Relaxed surfaces of MgGeN2 (Pna21)

Miller indices refer to the conventional cell with roughly a = 5.5 Å, b = 6.6 Å, c = 5.2 Å. A slab's termination, or an adsorbate's site, needn't be the most stable one. Unless it was free, the lattice is the bulk crystal's, which may come from another functional.

A (100) slab (8 Ge, 8 Mg and 16 N atoms), relaxed in r2SCAN+rVV10:
32
Lattice="5.16 0 0 0 6.5965 0 0 0 23.65" pbc="T T F"
N 4.653 2.385 7.161
Mg 2.665 2.473 7.253
N 4.459 5.875 7.5
Ge 2.719 5.809 7.679
N 1.862 0.739 8.024
Ge 5.134 0.928 8.047
Mg 5.152 4.059 8.103
N 2.066 4.219 8.258
N 4.683 0.93 9.922
Mg 2.587 0.839 10.043
N 4.475 3.985 10.134
Ge 2.631 4.093 10.091
N 1.886 2.586 10.811
Ge 0.025 2.444 10.859
Mg 0 5.771 10.874
N 2.094 5.637 10.982
N 4.674 2.339 12.668
Mg 2.58 2.473 12.776
Ge 2.605 5.743 12.791
N 4.466 5.884 12.839
N 1.895 0.687 13.516
Ge 0.051 0.794 13.559
Mg 0.007 4.137 13.607
N 2.103 4.229 13.728
N 4.646 0.921 15.392
Mg 2.572 0.761 15.547
N 4.442 4.037 15.626
Ge 2.554 4.226 15.603
Ge 0.139 2.511 15.971
N 1.879 2.576 16.15
Mg 0.085 5.771 16.397
N 2.073 5.683 16.489

A (010) slab (8 Ge, 8 Mg and 16 N atoms), relaxed in r2SCAN+rVV10:
32
Lattice="5.16 0 0 0 5.4865 0 0 0 26.1118" pbc="T T F"
N 2.07 3.26 7.135
Mg 0.063 3.252 7.288
N 4.448 5.139 7.437
Ge 2.691 4.826 7.577
N 1.874 0.372 8.834
Ge 0.015 0.429 8.936
Mg 2.583 2.271 8.861
N 4.672 2.218 9.034
N 4.669 4.962 10.474
Ge 0.04 3.169 10.561
Mg 2.57 5.044 10.634
N 1.899 3.087 10.68
N 4.474 2.435 12.097
Mg 5.156 0.488 12.233
Ge 2.617 2.365 12.221
N 2.088 0.58 12.373
N 2.088 3.323 13.739
Mg 5.156 3.232 13.879
Ge 2.617 5.108 13.891
N 4.474 5.178 14.015
N 1.899 0.343 15.432
Mg 2.57 2.3 15.478
Ge 0.04 0.426 15.551
N 4.669 2.218 15.638
N 4.672 4.961 17.078
Ge 0.015 3.173 17.176
N 1.874 3.116 17.277
Mg 2.583 5.014 17.25
Ge 2.691 2.083 18.535
N 4.448 2.396 18.675
Mg 0.063 0.509 18.824
N 2.07 0.517 18.977

A (120) slab (16 Ge, 16 Mg and 32 N atoms), relaxed in r2SCAN+rVV10:
64
Lattice="5.16 0 0 0 12.8032 0 0 0 24.0812" pbc="T T F"
N 1.914 10.989 7.141
N 2.037 1.602 7.281
Mg 0.059 1.424 7.424
Mg 0.063 4.601 7.439
N 1.903 7.672 7.437
N 2.064 4.644 7.518
Ge 0.273 10.988 7.616
Ge 0.18 7.803 7.679
N 4.635 9.394 8.143
Mg 2.569 12.663 8.09
N 4.456 6.342 8.208
Mg 2.607 9.428 8.171
Ge 2.554 3 8.254
Ge 2.578 6.182 8.289
N 4.622 12.452 8.331
N 4.442 3.044 8.444
N 1.878 2.939 10.03
Ge 0.038 2.911 10.141
N 2.093 6.303 10.114
Mg 5.158 6.117 10.23
Mg 0.005 9.388 10.246
N 1.882 12.402 10.153
Ge 0.033 12.546 10.152
N 2.096 9.381 10.276
N 4.647 1.317 10.955
N 4.459 11.11 11.05
Mg 2.555 1.322 11.074
Mg 2.567 4.51 11.084
Ge 2.613 7.788 11.102
Ge 2.6 10.996 11.097
N 4.648 4.375 11.186
N 4.473 7.762 11.269
N 1.893 7.648 12.812
N 2.068 11.036 12.895
Mg 5.135 1.285 13.007
N 1.879 4.3 13.032
Ge 0.02 4.415 12.985
Ge 0.033 7.622 12.979
Mg 5.147 10.9 12.997
N 2.067 1.29 13.127
Mg 2.585 6.022 13.835
N 4.676 6.029 13.805
Ge 2.613 2.864 13.929
N 4.462 3.008 13.929
Mg 2.578 9.294 13.851
Ge 2.618 12.499 13.94
N 4.673 9.107 13.967
N 4.458 12.472 14.052
N 1.862 12.367 15.638
N 2.042 2.958 15.75
Ge 5.158 9.228 15.792
Ge 5.134 12.411 15.828
Mg 0.027 5.982 15.911
N 2.055 6.017 15.938
N 1.876 9.068 15.874
Mg 5.149 2.747 15.991
Ge 2.76 7.608 16.402
Ge 2.853 4.422 16.465
N 4.483 7.738 16.644
Mg 2.643 10.809 16.642
N 4.644 10.766 16.563
Mg 2.639 1.183 16.657
N 4.617 1.006 16.8
N 4.494 4.422 16.941

A (010) slab (12 Ge, 12 Mg and 24 N atoms), relaxed in r2SCAN+rVV10 with the first 24 atoms held:
48
Lattice="5.16 0 0 0 5.4865 0 0 0 32.7083" pbc="T T F"
N 4.477 2.414 12.111
Mg 0 0.464 12.22
Ge 2.62 2.339 12.237
N 2.094 0.55 12.355
N 2.094 3.293 13.757
Mg 0 3.208 13.891
Ge 2.62 5.082 13.875
N 4.477 5.158 14.001
N 1.897 0.329 15.409
Ge 0.04 0.404 15.535
Mg 2.58 2.279 15.519
N 4.674 2.193 15.654
N 4.674 4.936 17.055
Ge 0.04 3.148 17.173
Mg 2.58 5.022 17.19
N 1.897 3.072 17.299
N 4.477 2.414 18.707
Mg 0 0.464 18.817
Ge 2.62 2.339 18.833
N 2.094 0.55 18.952
N 2.094 3.293 20.353
Mg 0 3.208 20.488
Ge 2.62 5.082 20.471
N 4.477 5.158 20.597
N 2.075 3.23 7.138
Mg 0.066 3.222 7.293
N 4.452 5.112 7.434
Ge 2.695 4.799 7.573
N 1.877 0.346 8.83
Ge 0.019 0.401 8.934
Mg 2.587 2.245 8.87
N 4.676 2.189 9.041
N 4.672 4.932 10.469
Ge 0.043 3.141 10.569
Mg 2.575 5.013 10.625
N 1.902 3.059 10.691
N 1.902 0.316 22.017
Ge 0.043 0.398 22.139
Mg 2.575 2.27 22.083
N 4.672 2.189 22.239
N 4.676 4.932 23.668
Ge 0.019 3.145 23.774
Mg 2.587 4.988 23.839
N 1.877 3.089 23.879
Ge 2.695 2.056 25.136
N 4.452 2.368 25.274
Mg 0.066 0.479 25.415
N 2.075 0.487 25.57

A (100) slab (12 Ge, 12 Mg and 24 N atoms), relaxed in r2SCAN+rVV10 with the first 22 atoms held:
48
Lattice="5.16 0 0 0 6.5965 0 0 0 29.1365" pbc="T T F"
Ge 0.04 2.468 10.858
Mg 0 5.783 10.918
N 2.094 5.648 11.003
N 4.674 2.35 12.647
Mg 2.58 2.485 12.732
Ge 2.62 5.766 12.792
N 4.477 5.892 12.868
N 1.897 0.704 13.526
Ge 0.04 0.83 13.601
Mg 0 4.112 13.661
N 2.094 4.247 13.747
N 4.674 0.948 15.39
Mg 2.58 0.814 15.475
Ge 2.62 4.128 15.535
N 4.477 4.002 15.611
Ge 0.04 2.468 16.344
N 1.897 2.594 16.269
Mg 0 5.783 16.404
N 2.094 5.648 16.49
N 4.674 2.35 18.133
Mg 2.58 2.485 18.219
Ge 2.62 5.766 18.279
N 4.668 2.404 7.171
Mg 2.678 2.493 7.258
N 4.473 5.894 7.489
Ge 2.733 5.831 7.671
N 1.875 0.757 8.026
Ge 5.146 0.943 8.053
Mg 0.005 4.083 8.106
N 2.079 4.244 8.258
N 4.698 0.942 9.928
Mg 2.597 0.848 10.04
N 4.487 4.01 10.132
Ge 2.645 4.116 10.087
N 1.898 2.604 10.795
N 4.478 5.903 18.342
N 1.907 0.712 19.004
Ge 0.065 0.818 19.05
Mg 0.017 4.146 19.096
N 2.118 4.24 19.209
N 4.659 0.945 20.878
Mg 2.585 0.785 21.031
N 4.455 4.055 21.111
Ge 2.566 4.241 21.083
Ge 0.153 2.532 21.466
N 1.893 2.596 21.647
Mg 0.098 5.791 21.878
N 2.088 5.702 21.966
